Relaxed structures from a DFT study of the Si-terminated fluorite CoSi2(111) / 3.3 N atoms per nm² / Si-terminated fluorite CoSi2(111) junction

They can include metastable forms and reference structures, such as a clean host or a free molecule. Learned potentials proposed many of the starting structures, and made any amorphous part.

The stack (Co40N2Si80), relaxed in r2SCAN under constraints:
122
Lattice="6.5102 0 0 -3.2551 9.3966 0 0 0 37" pbc="T T F"
Si 2.17 0 6.5
Si 5.425 1.879 6.5
Si 2.17 3.759 6.5
Si -1.085 5.638 6.5
Si 2.17 7.517 6.5
Co 0 0 7.267
Co 3.255 1.879 7.267
Co 0 3.759 7.267
Co 3.255 5.638 7.267
Co 0 7.517 7.267
Si 4.34 0 8.034
Si 1.085 1.879 8.034
Si 4.34 3.759 8.034
Si 1.085 5.638 8.034
Si -2.17 7.517 8.034
Si 0 0 9.569
Si 3.255 1.879 9.569
Si 0 3.759 9.569
Si 3.255 5.638 9.569
Si 0 7.517 9.569
Co 4.34 0 10.336
Co 1.085 1.879 10.336
Co 4.34 3.759 10.336
Co 1.085 5.638 10.336
Co -2.17 7.517 10.336
Si 2.17 0 11.103
Si 5.425 1.879 11.103
Si 2.17 3.759 11.103
Si -1.085 5.638 11.103
Si 2.17 7.517 11.103
Si 4.321 0.008 12.631
Si 1.122 1.921 12.572
Si 4.338 3.735 12.637
Si 1.093 5.593 12.629
Si -2.173 7.539 12.621
Co 5.492 1.87 13.444
Co -1.082 5.643 13.355
Co 2.126 7.482 13.372
Co 2.132 0.045 13.482
Co 2.195 3.769 13.634
Si -0.071 3.821 14.146
Si 3.303 5.708 14.123
Si 0 7.499 14.143
Si 3.195 9.304 14.121
Si 3.342 1.854 14.158
Co 1.011 1.868 14.963
Si -1.055 5.68 15.623
Si 2.271 7.532 15.642
Si 5.248 1.788 15.763
N 3.769 6.422 15.814
Si -1.007 9.184 15.755
Si 2.071 3.719 15.905
Co 0.026 0.02 16.449
Co 3.086 1.746 16.476
Co -0.229 3.698 16.473
Co 0.194 7.332 16.513
Si -2.095 7.514 17.17
N 2.717 4.72 17.26
Si 1.082 9.315 17.282
Si 0.975 1.835 17.409
Si 4.171 3.527 17.405
Si 0.956 5.418 17.417
Si 3.153 1.7 18.839
Si -0.063 7.359 18.828
Si 3.176 9.262 18.793
Si -0.12 3.608 18.875
Si 3.089 5.375 18.935
Co -2.306 7.289 19.414
Co 0.997 1.728 19.633
Co 1.01 9.235 19.567
Co 4.252 3.56 19.656
Co 0.941 5.487 19.667
Si -1.194 9.191 20.331
Si 5.341 1.692 20.405
Si 2.061 3.59 20.423
Si -1.213 5.469 20.392
Si 2.066 7.361 20.368
Si -2.285 7.339 21.83
Si 0.973 1.704 21.935
Si 0.978 9.222 21.895
Si 4.226 3.58 21.951
Si 0.968 5.469 21.955
Co -1.2 9.201 22.634
Co 5.311 1.696 22.687
Co 2.053 3.583 22.697
Co -1.211 5.483 22.677
Co 2.075 7.354 22.661
Si 3.134 1.686 23.437
Si -0.125 3.589 23.443
Si 3.139 5.472 23.438
Si -0.101 7.349 23.434
Si 3.152 9.22 23.438
Si 5.311 1.707 24.976
Si 2.056 3.587 24.976
Si -1.199 5.466 24.976
Si 2.056 7.345 24.976
Si -1.199 9.225 24.976
Co 3.141 1.707 25.743
Co -0.114 3.587 25.743
Co 3.141 5.466 25.743
Co -0.114 7.345 25.743
Co 3.141 9.225 25.743
Si 0.971 1.707 26.51
Si 4.226 3.587 26.51
Si 0.971 5.466 26.51
Si -2.284 7.345 26.51
Si 0.971 9.225 26.51
Si 3.141 1.707 28.045
Si -0.114 3.587 28.045
Si 3.141 5.466 28.045
Si -0.114 7.345 28.045
Si 3.141 9.225 28.045
Co 0.971 1.707 28.812
Co 4.226 3.587 28.812
Co 0.971 5.466 28.812
Co -2.284 7.345 28.812
Co 0.971 9.225 28.812
Si 5.311 1.707 29.579
Si 2.056 3.587 29.579
Si -1.199 5.466 29.579
Si 2.056 7.345 29.579
Si -1.199 9.225 29.579

The stack (Co40N2Si80), relaxed in r2SCAN under constraints:
122
Lattice="6.5102 0 0 -3.2551 9.3966 0 0 0 37" pbc="T T F"
Si 2.17 0 6.5
Si 5.425 1.879 6.5
Si 2.17 3.759 6.5
Si -1.085 5.638 6.5
Si 2.17 7.517 6.5
Co 0 0 7.267
Co 3.255 1.879 7.267
Co 0 3.759 7.267
Co 3.255 5.638 7.267
Co 0 7.517 7.267
Si 4.34 0 8.034
Si 1.085 1.879 8.034
Si 4.34 3.759 8.034
Si 1.085 5.638 8.034
Si -2.17 7.517 8.034
Si 0 0 9.569
Si 3.255 1.879 9.569
Si 0 3.759 9.569
Si 3.255 5.638 9.569
Si 0 7.517 9.569
Co 4.34 0 10.336
Co 1.085 1.879 10.336
Co 4.34 3.759 10.336
Co 1.085 5.638 10.336
Co -2.17 7.517 10.336
Si 2.17 0 11.103
Si 5.425 1.879 11.103
Si 2.17 3.759 11.103
Si -1.085 5.638 11.103
Si 2.17 7.517 11.103
Si 4.348 0 12.631
Si 1.099 1.873 12.637
Si 4.338 3.763 12.635
Si 1.072 5.637 12.639
Si -2.16 7.526 12.628
Co 5.431 1.877 13.401
Co 2.161 3.76 13.419
Co -1.098 5.652 13.434
Co 2.179 7.511 13.38
Co -1.065 9.389 13.437
Si -3.242 9.394 14.146
Si 3.258 1.886 14.167
Si -0.012 3.758 14.15
Si 3.24 5.635 14.179
Si 0.019 7.517 14.187
Si 2.184 7.527 15.595
Si 2.22 0.006 15.716
Si 5.436 1.826 15.657
Si 2.083 3.778 15.686
Si -1.084 5.677 15.696
Co 3.257 1.949 16.515
Co -0.093 3.729 16.495
Co -3.236 9.347 16.489
Co 3.163 5.678 16.57
Co 0.104 7.497 16.578
Si 4.277 3.82 17.001
Si 4.361 0.124 17.215
Si 1.106 1.863 17.187
Si -2.06 7.527 17.184
Si 0.966 5.542 17.404
Co 2.239 7.514 18.035
Si -0.273 3.395 18.7
Si 0.205 0.077 18.78
Si 3.445 1.97 18.844
Si 3.378 5.581 18.792
Si -0.025 7.763 18.788
N 0.41 4.899 19.279
Co 1.29 1.965 19.526
Co -2.126 7.47 19.536
Co 1.256 9.392 19.516
N 4.759 3.026 19.748
Si 1.892 4.05 20.137
Si 2.317 0.098 20.323
Si -0.574 6 20.309
Si 5.722 1.634 20.431
Si 2.115 7.513 20.359
Co 3.332 5.719 21.067
Si 4.499 3.703 21.634
Si 4.477 0.044 21.899
Si 1.254 1.958 21.882
Si -2.025 7.689 21.889
Si 1.167 5.773 22.066
Co 2.311 3.889 22.42
Co -1.014 5.649 22.448
Co 2.336 0.098 22.614
Co 5.583 1.934 22.614
Co 2.335 7.556 22.624
Si 0.15 0.064 23.406
Si 3.399 2.008 23.362
Si 0.138 3.809 23.387
Si 0.109 7.591 23.42
Si 3.428 5.675 23.467
Si 2.308 0.076 24.914
Si 5.563 1.955 24.914
Si 2.308 3.834 24.914
Si -0.948 5.714 24.914
Si 2.308 7.593 24.914
Co 0.138 0.076 25.681
Co 3.393 1.955 25.681
Co 0.138 3.834 25.681
Co 3.393 5.714 25.681
Co 0.138 7.593 25.681
Si 4.478 0.076 26.448
Si 1.223 1.955 26.448
Si 4.478 3.834 26.448
Si 1.223 5.714 26.448
Si -2.033 7.593 26.448
Si 0.138 0.076 27.983
Si 3.393 1.955 27.983
Si 0.138 3.834 27.983
Si 3.393 5.714 27.983
Si 0.138 7.593 27.983
Co 4.478 0.076 28.75
Co 1.223 1.955 28.75
Co 4.478 3.834 28.75
Co 1.223 5.714 28.75
Co -2.033 7.593 28.75
Si 2.308 0.076 29.517
Si 5.563 1.955 29.517
Si 2.308 3.834 29.517
Si -0.948 5.714 29.517
Si 2.308 7.593 29.517

The stack (Co40N2Si80), relaxed in r2SCAN under constraints:
122
Lattice="6.5102 0 0 -3.2551 9.3966 0 0 0 37" pbc="T T F"
Si 2.17 0 6.5
Si 5.425 1.879 6.5
Si 2.17 3.759 6.5
Si -1.085 5.638 6.5
Si 2.17 7.517 6.5
Co 0 0 7.267
Co 3.255 1.879 7.267
Co 0 3.759 7.267
Co 3.255 5.638 7.267
Co 0 7.517 7.267
Si 4.34 0 8.034
Si 1.085 1.879 8.034
Si 4.34 3.759 8.034
Si 1.085 5.638 8.034
Si -2.17 7.517 8.034
Si 0 0 9.569
Si 3.255 1.879 9.569
Si 0 3.759 9.569
Si 3.255 5.638 9.569
Si 0 7.517 9.569
Co 4.34 0 10.336
Co 1.085 1.879 10.336
Co 4.34 3.759 10.336
Co 1.085 5.638 10.336
Co -2.17 7.517 10.336
Si 2.17 0 11.103
Si 5.425 1.879 11.103
Si 2.17 3.759 11.103
Si -1.085 5.638 11.103
Si 2.17 7.517 11.103
Si 1.092 1.877 12.542
Si 4.357 3.749 12.609
Si 1.069 5.622 12.62
Si -2.162 7.55 12.638
Si 1.078 9.382 12.634
Co 5.483 1.847 13.433
Co 2.166 3.711 13.432
Co 2.14 0.062 13.482
Co -1.076 5.678 13.506
Co 2.144 7.478 13.451
Si 3.263 5.619 13.995
Si 3.336 1.868 14.137
Si -0.082 3.762 14.074
Si -0.024 7.583 14.212
Si 3.221 9.34 14.156
Co 1.088 1.949 14.944
Si 2.32 3.897 15.655
Si -0.546 5.637 15.744
Si 2.08 7.788 15.699
Si 5.198 1.883 15.756
Si -1.122 9.388 15.799
N 1.12 4.965 16.295
Co -0.033 0.211 16.494
Co 3.057 1.973 16.53
Co -0.199 3.577 16.551
Co -0.06 7.642 16.62
N 2.999 6.692 16.785
Si 4.297 0.119 17.37
Si 4.311 3.696 17.397
Si -2.2 7.676 17.43
Si 1.03 1.935 17.523
Si 1.464 6.139 17.51
Si 0.005 0.055 18.893
Si 3.227 1.912 18.911
Si 0.003 3.794 18.927
Si -0.001 7.603 18.944
Si 3.311 5.673 19.247
Co 4.365 0.072 19.674
Co 4.333 3.806 19.664
Co 1.143 5.693 19.652
Co -2.145 7.554 19.698
Co 1.089 1.912 19.761
Si 2.192 0.049 20.498
Si 5.434 1.947 20.492
Si 2.16 3.776 20.515
Si -1.002 5.685 20.5
Si 2.177 7.616 20.505
Si 4.359 0.063 22.008
Si 4.361 3.811 22.011
Si 1.118 5.698 22.014
Si -2.139 7.577 22.024
Si 1.105 1.927 22.056
Co 2.201 0.05 22.791
Co 5.439 1.94 22.78
Co 2.194 3.818 22.791
Co -1.053 5.689 22.778
Co 2.195 7.579 22.782
Si 3.286 5.697 23.544
Si 0.027 7.569 23.549
Si 0.021 0.059 23.552
Si 3.276 1.936 23.554
Si 0.023 3.811 23.552
Si 2.202 0.059 25.089
Si 5.457 1.938 25.089
Si 2.202 3.818 25.089
Si -1.053 5.697 25.089
Si 2.202 7.576 25.089
Co 0.032 0.059 25.856
Co 3.287 1.938 25.856
Co 0.032 3.818 25.856
Co 3.287 5.697 25.856
Co 0.032 7.576 25.856
Si 4.372 0.059 26.624
Si 1.117 1.938 26.624
Si 4.372 3.818 26.624
Si 1.117 5.697 26.624
Si -2.138 7.576 26.624
Si 0.032 0.059 28.158
Si 3.287 1.938 28.158
Si 0.032 3.818 28.158
Si 3.287 5.697 28.158
Si 0.032 7.576 28.158
Co 4.372 0.059 28.925
Co 1.117 1.938 28.925
Co 4.372 3.818 28.925
Co 1.117 5.697 28.925
Co -2.138 7.576 28.925
Si 2.202 0.059 29.693
Si 5.457 1.938 29.693
Si 2.202 3.818 29.693
Si -1.053 5.697 29.693
Si 2.202 7.576 29.693

The stack (Co40N2Si80), relaxed in r2SCAN under constraints:
122
Lattice="6.5102 0 0 -3.2551 9.3966 0 0 0 37" pbc="T T F"
Si 2.17 0 6.5
Si 5.425 1.879 6.5
Si 2.17 3.759 6.5
Si -1.085 5.638 6.5
Si 2.17 7.517 6.5
Co 0 0 7.267
Co 3.255 1.879 7.267
Co 0 3.759 7.267
Co 3.255 5.638 7.267
Co 0 7.517 7.267
Si 4.34 0 8.034
Si 1.085 1.879 8.034
Si 4.34 3.759 8.034
Si 1.085 5.638 8.034
Si -2.17 7.517 8.034
Si 0 0 9.569
Si 3.255 1.879 9.569
Si 0 3.759 9.569
Si 3.255 5.638 9.569
Si 0 7.517 9.569
Co 4.34 0 10.336
Co 1.085 1.879 10.336
Co 4.34 3.759 10.336
Co 1.085 5.638 10.336
Co -2.17 7.517 10.336
Si 2.17 0 11.103
Si 5.425 1.879 11.103
Si 2.17 3.759 11.103
Si -1.085 5.638 11.103
Si 2.17 7.517 11.103
Si 4.366 0.012 12.637
Si 1.092 1.882 12.631
Si 4.333 3.758 12.631
Si 1.081 5.637 12.638
Si -2.154 7.515 12.635
Co 2.186 0.009 13.398
Co 5.443 1.904 13.429
Co 2.161 3.759 13.409
Co -1.092 5.619 13.433
Co 2.184 7.511 13.405
Si 0.011 7.52 14.115
Si -3.243 9.393 14.139
Si 3.267 1.879 14.164
Si 0.002 3.767 14.221
Si 3.246 5.643 14.18
Si 2.137 3.756 15.624
Si 2.193 0.045 15.671
Si 5.475 1.871 15.693
Si -1.077 5.657 15.7
Si 2.149 7.499 15.692
Co -0.03 7.547 16.407
Co 3.295 1.92 16.515
Co -3.243 9.369 16.452
Co 3.208 5.607 16.556
Co 0.053 3.784 16.707
Si 4.399 3.769 17.013
Si 4.381 0.02 17.205
Si 1.096 1.772 17.222
Si -2.191 7.492 17.171
Si 1.075 5.751 17.38
Co 2.284 3.72 17.993
Si -0.162 7.812 18.605
Si -3.193 9.321 18.736
Si 3.506 5.464 18.79
Si 3.466 1.913 18.882
Si -0.325 3.622 18.968
N 0.822 6.435 19.153
Co 1.235 1.923 19.529
Co -2.178 7.371 19.543
Co 1.153 9.343 19.541
N 4.745 2.859 19.898
Si -0.613 5.674 20.101
Si 2.097 7.377 20.181
Si 2.059 3.832 20.284
Si -1.012 9.368 20.329
Si 5.728 1.484 20.455
Co 3.278 5.58 21.083
Si 4.487 3.55 21.683
Si 1.241 1.806 21.905
Si -2.038 7.523 21.857
Si 1.185 9.277 21.875
Si 1.158 5.528 22.056
Co -1.005 5.512 22.356
Co 2.353 3.692 22.51
Co 2.271 7.375 22.547
Co 5.59 1.755 22.644
Co -0.957 9.326 22.61
Si 3.41 1.804 23.373
Si 0.125 3.651 23.383
Si 0.088 7.419 23.388
Si -3.144 9.251 23.391
Si 3.435 5.533 23.453
Si 5.551 1.778 24.905
Si 2.296 3.658 24.905
Si -0.959 5.537 24.905
Si 2.296 7.416 24.905
Si -0.959 9.295 24.905
Co 3.381 1.778 25.672
Co 0.126 3.658 25.672
Co 3.381 5.537 25.672
Co 0.126 7.416 25.672
Co -3.129 9.295 25.672
Si 1.211 1.778 26.439
Si 4.466 3.658 26.439
Si 1.211 5.537 26.439
Si -2.044 7.416 26.439
Si 1.211 9.295 26.439
Si 3.381 1.778 27.974
Si 0.126 3.658 27.974
Si 3.381 5.537 27.974
Si 0.126 7.416 27.974
Si -3.129 9.295 27.974
Co 1.211 1.778 28.741
Co 4.466 3.658 28.741
Co 1.211 5.537 28.741
Co -2.044 7.416 28.741
Co 1.211 9.295 28.741
Si 5.551 1.778 29.508
Si 2.296 3.658 29.508
Si -0.959 5.537 29.508
Si 2.296 7.416 29.508
Si -0.959 9.295 29.508

The stack (Co40N2Si80), relaxed in r2SCAN under constraints:
122
Lattice="6.5102 0 0 -3.2551 9.3966 0 0 0 37" pbc="T T F"
Si 2.17 0 6.5
Si 5.425 1.879 6.5
Si 2.17 3.759 6.5
Si -1.085 5.638 6.5
Si 2.17 7.517 6.5
Co 0 0 7.267
Co 3.255 1.879 7.267
Co 0 3.759 7.267
Co 3.255 5.638 7.267
Co 0 7.517 7.267
Si 4.34 0 8.034
Si 1.085 1.879 8.034
Si 4.34 3.759 8.034
Si 1.085 5.638 8.034
Si -2.17 7.517 8.034
Si 0 0 9.569
Si 3.255 1.879 9.569
Si 0 3.759 9.569
Si 3.255 5.638 9.569
Si 0 7.517 9.569
Co 4.34 0 10.336
Co 1.085 1.879 10.336
Co 4.34 3.759 10.336
Co 1.085 5.638 10.336
Co -2.17 7.517 10.336
Si 2.17 0 11.103
Si 5.425 1.879 11.103
Si 2.17 3.759 11.103
Si -1.085 5.638 11.103
Si 2.17 7.517 11.103
Si 1.086 1.881 12.637
Si 4.35 3.767 12.642
Si 1.089 5.651 12.642
Si -2.177 7.529 12.644
Si 1.081 9.395 12.645
Co 2.159 0.003 13.416
Co 5.425 1.878 13.404
Co 2.183 3.766 13.384
Co -1.084 5.657 13.4
Co 2.17 7.524 13.427
Si 0.007 3.767 14.117
Si 6.506 0.004 14.197
Si 3.255 1.879 14.156
Si 3.258 5.644 14.176
Si -0.003 7.532 14.184
Si 2.147 0.012 15.713
Si 5.429 1.872 15.691
Si 2.183 3.762 15.662
Si -1.078 5.664 15.685
Si 2.169 7.518 15.721
Co 0.038 3.772 16.403
Co 6.482 0.012 16.54
Co 3.242 1.895 16.473
Co 3.277 5.601 16.516
Co -0.02 7.546 16.512
Si 4.414 3.71 17.141
Si 1.013 5.651 17.191
Si 4.318 0.01 17.294
Si 1.096 1.885 17.251
Si -2.193 7.54 17.286
Si 3.405 1.93 18.712
Si 0.073 3.716 18.664
Si 3.009 5.792 18.662
Si -0.008 0.037 18.839
Si -0.068 7.58 18.818
N 4.875 3.11 18.902
Co 1.224 1.954 19.615
Co 0.973 5.636 19.55
Co 4.27 0.085 19.672
Co -2.3 7.524 19.668
N 4.085 5.451 19.884
Si 5.494 1.916 20.228
Si 2.005 3.888 20.448
Si 2.05 7.566 20.39
Si -1.169 9.342 20.362
Si -0.945 5.815 20.545
Co 3.237 1.984 21.17
Si 0.99 1.939 21.963
Si 1.139 5.694 21.982
Si -2.143 7.612 22.012
Si 1.126 9.368 21.974
Si 4.348 3.898 22.129
Co 5.355 1.969 22.583
Co 2.199 0.127 22.672
Co 2.186 3.77 22.678
Co -1.034 5.712 22.742
Co 2.206 7.542 22.718
Si -0.005 0.088 23.479
Si 0.024 3.806 23.519
Si 3.27 5.694 23.518
Si 0.014 7.611 23.512
Si 3.26 1.942 23.585
Si 2.179 0.071 25.031
Si 5.434 1.95 25.031
Si 2.179 3.83 25.031
Si -1.076 5.709 25.031
Si 2.179 7.588 25.031
Co 0.009 0.071 25.798
Co 3.264 1.95 25.798
Co 0.009 3.83 25.798
Co 3.264 5.709 25.798
Co 0.009 7.588 25.798
Si 4.349 0.071 26.566
Si 1.094 1.95 26.566
Si 4.349 3.83 26.566
Si 1.094 5.709 26.566
Si -2.161 7.588 26.566
Si 0.009 0.071 28.1
Si 3.264 1.95 28.1
Si 0.009 3.83 28.1
Si 3.264 5.709 28.1
Si 0.009 7.588 28.1
Co 4.349 0.071 28.867
Co 1.094 1.95 28.867
Co 4.349 3.83 28.867
Co 1.094 5.709 28.867
Co -2.161 7.588 28.867
Si 2.179 0.071 29.635
Si 5.434 1.95 29.635
Si 2.179 3.83 29.635
Si -1.076 5.709 29.635
Si 2.179 7.588 29.635

One of the parted halves (Co20N2Si40), relaxed in r2SCAN with the first 30 atoms held:
62
Lattice="6.5102 0 0 -3.2551 9.3966 0 0 0 37" pbc="T T F"
Si 2.17 0 6.5
Si 5.425 1.879 6.5
Si 2.17 3.759 6.5
Si -1.085 5.638 6.5
Si 2.17 7.517 6.5
Co 0 0 7.267
Co 3.255 1.879 7.267
Co 0 3.759 7.267
Co 3.255 5.638 7.267
Co 0 7.517 7.267
Si 4.34 0 8.034
Si 1.085 1.879 8.034
Si 4.34 3.759 8.034
Si 1.085 5.638 8.034
Si -2.17 7.517 8.034
Si 0 0 9.569
Si 3.255 1.879 9.569
Si 0 3.759 9.569
Si 3.255 5.638 9.569
Si 0 7.517 9.569
Co 4.34 0 10.336
Co 1.085 1.879 10.336
Co 4.34 3.759 10.336
Co 1.085 5.638 10.336
Co -2.17 7.517 10.336
Si 2.17 0 11.103
Si 5.425 1.879 11.103
Si 2.17 3.759 11.103
Si -1.085 5.638 11.103
Si 2.17 7.517 11.103
Si 1.026 1.827 12.545
Si 4.351 3.749 12.605
Si 1.084 5.638 12.617
Si -2.171 7.553 12.642
Si 1.097 9.385 12.632
Co 2.139 3.749 13.409
Co -1.095 5.649 13.384
Co 2.144 7.514 13.41
Co 2.192 0.016 13.502
Co 5.47 1.845 13.621
Si 3.301 1.91 13.926
Si -0.033 3.807 14.116
Si 3.251 5.609 14.093
Si -0.028 7.517 14.202
Si 3.303 9.25 14.38
Co 1.213 1.863 14.833
Si -1.052 5.564 15.613
Si 2.098 7.275 15.615
Si 2.07 3.706 15.76
Si 2.472 0.056 15.869
Si 4.57 2.302 16.002
Co 3.271 5.564 16.411
Co -0.041 3.42 16.451
Co -0.045 7.336 16.575
N 3.902 0.844 16.671
N 3.461 3.529 16.806
Co -2.842 8.464 16.792
Si 0.46 1.266 16.871
Si 1.018 5.45 17.105
Si 1.483 8.865 17.319
Si 4.811 4.276 17.709
Si -1.842 6.726 17.834

One of the parted halves (Co24N2Si50), relaxed in r2SCAN with the first 30 atoms held:
76
Lattice="6.5102 0 0 -3.2551 9.3966 0 0 0 37" pbc="T T F"
Si 5.732 1.789 24.992
Si 2.477 3.668 24.992
Si -0.778 5.547 24.992
Si 2.477 7.427 24.992
Si -0.778 9.306 24.992
Co 3.562 1.789 25.759
Co 0.307 3.668 25.759
Co 3.562 5.547 25.759
Co 0.307 7.427 25.759
Co -2.948 9.306 25.759
Si 1.392 1.789 26.527
Si 4.647 3.668 26.527
Si 1.392 5.547 26.527
Si -1.863 7.427 26.527
Si 1.392 9.306 26.527
Si 3.562 1.789 28.061
Si 0.307 3.668 28.061
Si 3.562 5.547 28.061
Si 0.307 7.427 28.061
Si -2.948 9.306 28.061
Co 1.392 1.789 28.828
Co 4.647 3.668 28.828
Co 1.392 5.547 28.828
Co -1.863 7.427 28.828
Co 1.392 9.306 28.828
Si 5.732 1.789 29.596
Si 2.477 3.668 29.596
Si -0.778 5.547 29.596
Si 2.477 7.427 29.596
Si -0.778 9.306 29.596
N 3.547 1.859 15.232
Si 2.604 3.375 15.81
Si 5.265 1.814 15.893
Si -0.779 5.39 15.88
Si 2.378 7.261 15.851
N -1.348 8.508 15.877
Si 2.84 0.544 16.17
Co -3.027 9.37 16.421
Co 0.311 3.493 16.486
Co 3.531 5.403 16.515
Co 0.226 7.453 16.48
Si -1.968 7.347 17.199
Si 1.326 5.497 17.27
Si 4.675 3.657 17.447
Si 1.48 9.211 17.386
Si 1.354 1.792 17.472
Si 3.54 5.516 18.846
Si 0.302 7.39 18.807
Si -2.94 9.304 18.834
Si 3.583 1.8 18.893
Si 0.304 3.663 18.868
Co -1.871 7.433 19.506
Co 1.378 5.533 19.589
Co 1.398 9.298 19.603
Co 1.403 1.777 19.669
Co 4.657 3.667 19.68
Si 5.738 1.774 20.433
Si 2.473 3.674 20.425
Si -0.79 5.569 20.38
Si 2.475 7.408 20.37
Si -0.773 9.273 20.401
Si 1.389 5.542 21.914
Si -1.869 7.424 21.875
Si 1.389 9.298 21.925
Si 1.39 1.783 21.958
Si 4.641 3.665 21.965
Co 5.726 1.778 22.709
Co 2.467 3.668 22.709
Co -0.785 5.558 22.679
Co 2.478 7.42 22.669
Co -0.784 9.286 22.69
Si 3.556 5.549 23.45
Si 0.31 7.42 23.449
Si -2.953 9.29 23.45
Si 3.55 1.775 23.455
Si 0.293 3.673 23.453

One of the parted halves (Co16NSi30), relaxed in r2SCAN with the first 30 atoms held:
47
Lattice="6.5102 0 0 -3.2551 9.3966 0 0 0 37" pbc="T T F"
Si 2.17 0 6.5
Si 5.425 1.879 6.5
Si 2.17 3.759 6.5
Si -1.085 5.638 6.5
Si 2.17 7.517 6.5
Co 0 0 7.267
Co 3.255 1.879 7.267
Co 0 3.759 7.267
Co 3.255 5.638 7.267
Co 0 7.517 7.267
Si 4.34 0 8.034
Si 1.085 1.879 8.034
Si 4.34 3.759 8.034
Si 1.085 5.638 8.034
Si -2.17 7.517 8.034
Si 0 0 9.569
Si 3.255 1.879 9.569
Si 0 3.759 9.569
Si 3.255 5.638 9.569
Si 0 7.517 9.569
Co 4.34 0 10.336
Co 1.085 1.879 10.336
Co 4.34 3.759 10.336
Co 1.085 5.638 10.336
Co -2.17 7.517 10.336
Si 2.17 0 11.103
Si 5.425 1.879 11.103
Si 2.17 3.759 11.103
Si -1.085 5.638 11.103
Si 2.17 7.517 11.103
Si 1.06 1.82 12.523
Si 1.14 5.675 12.543
Si 4.255 3.716 12.598
Si 1.121 9.371 12.63
Si -2.112 7.481 12.656
Co 5.322 1.88 13.436
Co -0.91 5.625 13.393
Co 2.167 0.017 13.451
Co 2.062 3.854 13.489
Co 2.267 7.407 13.509
Si 0.076 7.61 14.006
Si 3.204 1.922 14.168
Si 3.22 9.377 14.157
Si 3.428 5.516 14.301
Si -0.526 3.684 14.645
Co 0.97 2.002 14.672
N -1.62 4.975 15.088

One of the parted halves (Co24NSi50), relaxed in r2SCAN with the first 30 atoms held:
75
Lattice="6.5102 0 0 -3.2551 9.3966 0 0 0 37" pbc="T T F"
Si 5.732 1.789 24.992
Si 2.477 3.668 24.992
Si -0.778 5.547 24.992
Si 2.477 7.427 24.992
Si -0.778 9.306 24.992
Co 3.562 1.789 25.759
Co 0.307 3.668 25.759
Co 3.562 5.547 25.759
Co 0.307 7.427 25.759
Co -2.948 9.306 25.759
Si 1.392 1.789 26.527
Si 4.647 3.668 26.527
Si 1.392 5.547 26.527
Si -1.863 7.427 26.527
Si 1.392 9.306 26.527
Si 3.562 1.789 28.061
Si 0.307 3.668 28.061
Si 3.562 5.547 28.061
Si 0.307 7.427 28.061
Si -2.948 9.306 28.061
Co 1.392 1.789 28.828
Co 4.647 3.668 28.828
Co 1.392 5.547 28.828
Co -1.863 7.427 28.828
Co 1.392 9.306 28.828
Si 5.732 1.789 29.596
Si 2.477 3.668 29.596
Si -0.778 5.547 29.596
Si 2.477 7.427 29.596
Si -0.778 9.306 29.596
N 3.282 1.78 15.491
Si 2.487 0.151 15.804
Si 2.488 3.409 15.806
Si -0.822 5.581 15.86
Si 2.433 7.377 15.86
Si 5.012 1.781 16.104
Co 0.264 3.587 16.499
Co 3.453 5.397 16.529
Co 0.198 7.563 16.529
Co -2.99 9.373 16.498
Si 1.272 5.562 17.266
Si -1.983 7.398 17.266
Si 1.175 1.782 17.383
Si 4.67 3.753 17.418
Si 1.416 9.205 17.417
Si 0.302 3.685 18.844
Si 3.525 5.546 18.837
Si 0.269 7.413 18.836
Si -2.953 9.274 18.844
Si 3.662 1.782 18.894
Co 1.466 1.781 19.559
Co 1.369 5.541 19.592
Co -1.886 7.42 19.592
Co 4.662 3.675 19.662
Co 1.405 9.286 19.661
Si 5.776 1.782 20.399
Si 2.483 3.684 20.398
Si -0.791 5.562 20.399
Si 2.464 7.401 20.398
Si -0.772 9.277 20.399
Si 1.405 1.784 21.909
Si 1.385 5.543 21.917
Si -1.87 7.421 21.917
Si 4.645 3.665 21.952
Si 1.39 9.299 21.951
Co 5.747 1.784 22.684
Co 2.467 3.666 22.689
Co -0.782 5.546 22.693
Co 2.473 7.418 22.693
Co -0.788 9.299 22.688
Si 3.564 1.783 23.454
Si 0.304 3.667 23.454
Si 3.556 5.541 23.454
Si 0.301 7.425 23.454
Si -2.951 9.297 23.454

One of the parted halves (Co20N2Si40), relaxed in r2SCAN with the first 30 atoms held:
62
Lattice="6.5102 0 0 -3.2551 9.3966 0 0 0 37" pbc="T T F"
Si 2.17 0 6.5
Si 5.425 1.879 6.5
Si 2.17 3.759 6.5
Si -1.085 5.638 6.5
Si 2.17 7.517 6.5
Co 0 0 7.267
Co 3.255 1.879 7.267
Co 0 3.759 7.267
Co 3.255 5.638 7.267
Co 0 7.517 7.267
Si 4.34 0 8.034
Si 1.085 1.879 8.034
Si 4.34 3.759 8.034
Si 1.085 5.638 8.034
Si -2.17 7.517 8.034
Si 0 0 9.569
Si 3.255 1.879 9.569
Si 0 3.759 9.569
Si 3.255 5.638 9.569
Si 0 7.517 9.569
Co 4.34 0 10.336
Co 1.085 1.879 10.336
Co 4.34 3.759 10.336
Co 1.085 5.638 10.336
Co -2.17 7.517 10.336
Si 2.17 0 11.103
Si 5.425 1.879 11.103
Si 2.17 3.759 11.103
Si -1.085 5.638 11.103
Si 2.17 7.517 11.103
Si 1.043 1.907 12.555
Si 4.359 3.786 12.617
Si 1.104 5.592 12.645
Si -2.174 7.53 12.629
Si 1.087 9.383 12.602
Co 2.108 0.062 13.446
Co -1.089 5.667 13.409
Co 2.151 7.492 13.384
Co 5.464 1.89 13.537
Co 2.198 3.69 13.515
Si 3.305 1.841 13.933
Si -0.019 7.559 14.15
Si 0.005 3.883 14.229
Si 3.265 5.617 14.191
Si 3.2 9.319 14.171
Co 1.099 1.928 15.039
Si 2.167 7.495 15.602
Si -0.983 5.75 15.675
Si -1.131 9.391 15.739
Si 5.285 1.863 15.758
Si 2.627 3.515 15.849
Co 3.265 5.645 16.521
Co -0.07 7.662 16.467
Co -0.025 0.139 16.589
N 4.02 2.698 16.618
Co 0.466 4.042 16.626
Si -2.249 7.542 17.074
Si 4.788 4.13 17.322
Si 0.774 2.028 17.431
Si 1.252 5.987 17.495
Si 1.444 8.797 17.622
N 0.862 7.384 18.406
